Relaxed structures: I41/amd TiO2(112) on I-42d CaGeN2(001)

1 cell of TiO2(112) on 1 of CaGeN2(001), with [1-10] along [010]; the film is strained by +1.5% and −0.4% in the plane and −0.6% along its normal. The learned potential PET-MAD placed the film on the substrate, for up to three pairs of terminations. DFT then relaxed up to 6 Å on each side of the interface, with the rest of the substrate held and the rest of the film rigid, and the same atoms of each slab alone.

The interface (11 Ca, 11 Ge, 22 N, 32 O and 16 Ti atoms), relaxed in r2SCAN+rVV10:
92
Lattice="5.4352 0 0 0 5.4352 0 0 0 51.2" pbc="T T F"
N 0.778 1.96 6.663
Ca 2.791 2.735 7.048
Ge 0.262 0.447 7.336
N 1.355 4.582 8.048
N 4.088 0.88 8.139
Ca 0.104 2.784 8.984
Ge 2.734 5.411 9.007
N 3.634 4.009 9.826
N 1.813 1.285 9.963
Ca 5.413 0.003 10.787
Ge 2.728 2.687 10.78
N 1.351 3.634 11.629
N 4.066 1.784 11.703
Ca 2.718 0 12.547
Ge 0 2.718 12.547
N 0.928 1.359 13.43
N 4.507 4.076 13.43
Ge 0 0 14.314
Ca 2.718 2.718 14.314
N 4.076 0.928 15.197
N 1.359 4.507 15.197
Ge 2.718 0 16.08
Ca 0 2.718 16.08
N 1.789 1.359 16.964
N 3.646 4.076 16.964
Ca 0 0 17.847
Ge 2.718 2.718 17.847
N 4.076 1.789 18.73
N 1.359 3.646 18.73
Ca 2.718 0 19.614
Ge 0 2.718 19.614
N 0.931 1.349 20.46
N 4.522 4.059 20.547
Ge 0.027 0.014 21.388
Ca 2.707 2.689 21.39
N 1.419 4.526 22.221
N 4.119 0.932 22.296
Ca 5.424 2.809 23.023
Ge 2.739 0.012 23.151
N 1.76 1.471 23.826
N 3.663 4.08 24.049
Ge 2.722 2.691 24.822
Ca 0.032 0.164 25.1
O 1.348 3.513 25.759
N 3.823 1.781 25.97
O 1.414 0.438 26.894
Ti 3.064 1.249 27.514
Ti 1.713 4.173 27.462
O 3.341 4.846 28.137
O 1.961 2.447 28.461
O 0.338 4.19 28.72
O 4.588 1.487 28.79
Ti 0.485 2.494 29.712
Ti 4.544 5.243 29.725
O 0.494 0.722 30.673
O 4.562 3.477 30.703
O 3.144 0.048 31.003
O 1.814 2.775 31.108
Ti 1.841 1.042 32.031
Ti 3.199 3.759 32.029
O 3.19 2.04 33.007
O 1.835 4.749 32.993
O 0.484 1.356 33.382
O 4.568 4.068 33.37
Ti 4.558 2.349 34.349
Ti 0.481 5.065 34.347
O 4.552 0.621 35.311
O 0.472 3.347 35.325
O 3.201 2.663 35.7
O 1.851 5.374 35.688
Ti 3.199 0.936 36.665
Ti 1.841 3.655 36.667
O 1.835 1.927 37.629
O 3.19 4.653 37.644
O 4.568 1.246 38.007
O 0.484 3.969 38.019
Ti 0.481 2.243 38.983
Ti 4.558 4.962 38.985
O 0.509 0.534 39.942
O 4.529 3.249 39.936
O 1.831 2.608 40.316
O 3.215 5.327 40.321
Ti 1.923 0.869 41.282
Ti 3.116 3.586 41.282
O 3.195 1.926 42.312
O 1.846 4.643 42.311
O 0.544 1.295 42.546
O 4.5 4.014 42.543
Ti 4.778 2.14 43.538
Ti 0.263 4.858 43.538
O 4.652 0.63 44.528
O 0.392 3.346 44.526

The strained slab of I41/amd TiO2(112) alone (32 O and 16 Ti atoms), relaxed in r2SCAN+rVV10:
48
Lattice="5.4352 0 0 0 5.4352 0 0 0 32" pbc="T T F"
O 3.092 2.691 6.975
O 1.946 5.407 6.973
Ti 2.993 1.176 7.955
Ti 2.042 3.894 7.955
O 1.799 2.003 8.972
O 3.231 4.721 8.977
O 4.577 1.368 9.174
O 0.457 4.087 9.174
Ti 0.412 2.44 10.218
Ti 4.622 5.158 10.219
O 0.486 0.692 11.185
O 4.545 3.407 11.182
O 3.227 0.053 11.568
O 1.812 2.768 11.561
Ti 1.837 1.051 12.523
Ti 3.195 3.767 12.521
O 3.187 2.049 13.5
O 1.831 4.758 13.486
O 0.481 1.365 13.875
O 4.565 4.077 13.863
Ti 4.555 2.357 14.841
Ti 0.478 5.074 14.839
O 4.549 0.629 15.804
O 0.469 3.355 15.818
O 3.198 2.671 16.193
O 1.848 5.383 16.181
Ti 3.195 0.945 17.158
Ti 1.837 3.664 17.16
O 1.831 1.936 18.122
O 3.187 4.662 18.136
O 4.565 1.254 18.499
O 0.481 3.978 18.511
Ti 0.478 2.252 19.476
Ti 4.555 4.97 19.478
O 0.506 0.543 20.434
O 4.526 3.257 20.429
O 1.828 2.617 20.809
O 3.212 5.336 20.814
Ti 1.92 0.878 21.774
Ti 3.113 3.595 21.775
O 3.192 1.935 22.804
O 1.843 4.651 22.803
O 0.541 1.304 23.038
O 4.496 4.023 23.036
Ti 4.775 2.149 24.03
Ti 0.26 4.867 24.03
O 4.649 0.638 25.02
O 0.389 3.355 25.019
